Relaxed surfaces of Ta3C2B (Pmmn)

Miller indices refer to the conventional cell with roughly a = 3.2 Å, b = 3.1 Å, c = 26.9 Å. A slab's termination, or an adsorbate's site, needn't be the most stable one. Unless it was free, the lattice is the bulk crystal's, which may come from another functional.

A (001) slab (4 B, 8 C and 12 Ta atoms), relaxed in r2SCAN with the first 16 atoms held:
24
Lattice="3.1373 0 0 0 3.1841 0 0 0 39.6426" pbc="T T F"
Ta 0.784 2.388 11.764
B 2.353 0.796 12.558
B 0.784 0.796 13.539
Ta 2.353 2.388 14.354
Ta 0.784 0.796 16.512
C 2.353 2.388 16.483
Ta 2.353 2.388 18.625
C 0.784 0.796 18.653
Ta 0.784 0.796 20.782
B 2.353 2.388 21.597
B 0.784 2.388 22.578
Ta 2.353 0.796 23.372
C 2.353 0.796 25.531
Ta 0.784 2.388 25.466
Ta 2.353 0.796 27.686
C 0.784 2.388 27.686
C 2.353 0.796 7.439
Ta 0.784 2.388 7.572
C 0.784 2.388 9.589
Ta 2.353 0.796 9.719
C 2.353 0.796 29.937
Ta 0.784 2.388 29.935
Ta 2.353 0.796 32.037
C 0.784 2.388 32.231

A (001) slab (4 B, 8 C and 12 Ta atoms), relaxed in r2SCAN:
24
Lattice="3.1373 0 0 0 3.1841 0 0 0 39.714" pbc="T T F"
C 0.784 2.388 7.414
Ta 2.353 0.796 7.621
C 2.353 0.796 9.686
Ta 0.784 2.388 9.766
Ta 2.353 0.796 11.85
C 0.784 2.388 11.936
Ta 0.784 2.388 14.037
B 2.353 0.796 14.862
B 0.784 0.796 15.816
Ta 2.353 2.388 16.636
Ta 0.784 0.796 18.799
C 2.353 2.388 18.769
C 0.784 0.796 20.945
Ta 2.353 2.388 20.915
Ta 0.784 0.796 23.078
B 2.353 2.388 23.898
B 0.784 2.388 24.852
Ta 2.353 0.796 25.677
C 2.353 0.796 27.778
Ta 0.784 2.388 27.864
Ta 2.353 0.796 29.948
C 0.784 2.388 30.028
Ta 0.784 2.388 32.093
C 2.353 0.796 32.3
